Relaxed surfaces of HgCuZnAlTe4 (I-4)

Miller indices refer to the conventional cell with roughly a = 6.2 Å, c = 12.2 Å. A slab's termination, or an adsorbate's site, needn't be the most stable one. Unless it was free, the lattice is the bulk crystal's, which may come from another functional.

A (102) slab (5 Al, 5 Cu, 5 Hg, 20 Te and 5 Zn atoms), relaxed in r2SCAN+rVV10 with the first 8 atoms held:
40
Lattice="6.1403 0 0 0 17.3939 0 0 0 23.1581" pbc="T T F"
Te 1.432 0.139 11.513
Te 1.653 4.432 11.478
Al 3.07 2.207 11.574
Cu 3.07 6.556 11.574
Zn 3.07 10.904 11.574
Te 1.417 12.983 11.624
Hg 3.07 15.253 11.574
Te 1.638 8.669 11.68
Te 1.66 8.719 6.861
Te 1.308 17.243 6.946
Te 1.316 4.516 7.108
Te 1.35 13.016 7.179
Hg 2.598 2.076 7.748
Cu 2.552 10.887 7.765
Zn 2.59 15.209 7.832
Al 2.655 6.586 7.856
Cu 0.175 0.015 9.241
Hg 0.188 8.898 9.249
Te 4.737 15.335 9.318
Zn 6.111 4.34 9.41
Te 4.481 10.997 9.353
Al 6.11 13.073 9.37
Te 4.737 2.091 9.504
Te 4.612 6.543 9.509
Te 4.598 6.548 13.637
Te 4.772 10.999 13.639
Al 6.086 8.702 13.739
Zn 6.12 0.104 13.771
Te 4.481 2.163 13.788
Cu 0.158 13.092 13.886
Te 4.739 15.18 13.85
Hg 0.269 4.255 13.984
Al 2.586 15.331 15.264
Cu 2.564 2.237 15.406
Zn 2.669 6.456 15.368
Hg 2.625 10.918 15.365
Te 1.392 0.075 16.001
Te 1.26 8.591 16.013
Te 1.384 13.248 16.154
Te 1.635 4.351 16.372

A (100) slab (4 Al, 4 Cu, 4 Hg, 16 Te and 4 Zn atoms), relaxed in r2SCAN+rVV10:
32
Lattice="6.1403 0 0 0 12.318 0 0 0 26.3345" pbc="T T F"
Te 5.069 11.538 7.176
Te 1.012 1.171 7.251
Hg 4.178 4.605 8.388
Cu 3.066 0.171 8.545
Al 6.092 2.912 8.931
Zn 5.779 9.901 9.054
Te 4.588 7.791 9.944
Te 1.532 4.673 10.034
Te 1.846 10.802 10.066
Te 4.334 1.556 10.285
Cu 6.111 6.278 11.397
Al 3.211 9.208 11.664
Hg 0.085 12.284 11.703
Zn 2.911 3.222 11.759
Te 1.443 7.756 12.933
Te 4.745 4.671 12.976
Te 1.627 1.597 13.401
Te 4.465 10.83 13.358
Hg 2.985 6.125 14.631
Zn 0.159 9.381 14.575
Al 5.999 3.049 14.671
Cu 3.099 0.119 14.937
Te 4.877 7.715 16.05
Te 1.224 4.643 16.269
Te 1.538 10.831 16.301
Te 4.623 1.632 16.391
Zn 3.432 3.742 17.28
Al 3.119 9.071 17.404
Cu 0.004 6.33 17.789
Hg 5.033 10.764 17.946
Te 2.058 7.33 19.083
Te 4.141 5.379 19.158

A (001) slab (3 Al, 3 Cu, 3 Hg, 12 Te and 3 Zn atoms), relaxed in r2SCAN+rVV10 with the first 14 atoms held:
24
Lattice="6.1403 0 0 0 6.1403 0 0 0 32.7369" pbc="T T F"
Te 4.708 1.417 11.718
Te 1.432 4.723 11.718
Cu 0 0 13.289
Hg 3.07 3.07 13.289
Te 1.417 1.432 14.86
Te 4.723 4.708 14.86
Zn 3.07 0 16.368
Al 0 3.07 16.368
Te 4.502 1.653 17.877
Te 1.638 4.487 17.877
Hg 0 0 19.448
Cu 3.07 3.07 19.448
Te 1.653 1.638 21.019
Te 4.487 4.502 21.019
Hg 0 0 8.356
Te 1.926 1.874 8.653
Te 4.215 4.267 8.653
Al 3.07 0 10.213
Zn 0 3.07 10.203
Al 3.07 0 22.612
Zn 0 3.07 22.634
Cu 0 0 23.109
Te 4.512 1.586 24.127
Te 1.628 4.555 24.127

A (001) slab (3 Al, 3 Cu, 3 Hg, 12 Te and 3 Zn atoms), relaxed in r2SCAN+rVV10 with the first 14 atoms held:
24
Lattice="6.1403 0 0 0 6.1403 0 0 0 32.7369" pbc="T T F"
Te 4.708 1.417 11.718
Te 1.432 4.723 11.718
Cu 0 0 13.289
Hg 3.07 3.07 13.289
Te 1.417 1.432 14.86
Te 4.723 4.708 14.86
Zn 3.07 0 16.368
Al 0 3.07 16.368
Te 4.502 1.653 17.877
Te 1.638 4.487 17.877
Hg 0 0 19.448
Cu 3.07 3.07 19.448
Te 1.653 1.638 21.019
Te 4.487 4.502 21.019
Hg 0 0 8.32
Te 1.92 1.869 8.649
Te 4.22 4.271 8.649
Al 3.07 0 10.217
Zn 0 3.07 10.208
Al 3.07 0 22.609
Zn 0 3.07 22.633
Cu 0 0 23.368
Te 4.468 1.627 24.129
Te 1.673 4.514 24.129

A (110) slab (3 Al, 3 Cu, 3 Hg, 12 Te and 3 Zn atoms), relaxed in r2SCAN+rVV10 with the first 8 atoms held:
24
Lattice="7.5356 0 0 -2.5322 7.0974 0 0 0 25.2815" pbc="T T F"
Hg 0 0 11.482
Te 0.057 2.808 11.472
Cu 2.502 3.549 11.482
Te 2.378 6.101 11.493
Te 3.78 2.635 13.497
Al 3.768 0 13.653
Zn -1.266 3.549 13.653
Te -1.242 6.201 13.81
Te 2.443 6.49 6.927
Te -0.272 2.582 7.093
Hg 2.059 3.92 7.634
Cu 7.137 0.191 7.833
Zn 3.859 0.001 9.164
Te -1.194 6.161 9.213
Al 6.244 3.515 9.262
Te 3.78 2.634 9.488
Te -0.112 2.492 15.845
Hg 2.521 3.524 15.813
Te 2.598 6.35 15.812
Cu -2.398 6.954 15.984
Zn 3.423 0.276 17.438
Al 5.912 3.864 17.408
Te 3.768 2.733 18.338
Te -1.328 6.276 18.254

A (103) slab (4 Al, 4 Cu, 4 Hg, 16 Te and 4 Zn atoms), relaxed in r2SCAN+rVV10 with the first 12 atoms held:
32
Lattice="6.1403 0 0 -3.0702 11.08 0 0 0 27.4025" pbc="T T F"
Zn 0 2.583 11.396
Te 4.487 4.612 11.854
Hg 0 6.847 12.25
Te -1.638 9.095 12.637
Al 3.07 0.031 13.103
Te 1.653 2.231 13.446
Cu 3.07 4.295 13.956
Te 1.638 6.346 14.475
Zn 3.07 8.559 14.81
Te 1.417 10.588 15.267
Hg 0 1.743 15.663
Te 4.502 3.99 16.05
Te 4.232 5.54 7.387
Te -1.853 9.625 8.024
Cu -0.192 4.052 8.155
Zn -0.549 7.46 8.516
Hg 2.862 0.164 9.294
Te 1.581 2.891 9.287
Al 3.031 5.058 9.676
Te 1.61 7.3 9.992
Cu 3.256 9.316 10.372
Te 4.829 0.283 11.111
Al 0.022 5.958 16.559
Te -1.332 8.234 16.809
Cu 0.126 10.268 17.511
Te 1.676 1.247 17.855
Zn 3.057 3.555 18.309
Hg 2.672 7.813 18.512
Te 1.266 5.459 18.8
Al 5.638 1.101 19.275
Te 1.413 9.94 19.714
Te 4.59 3.1 20.343
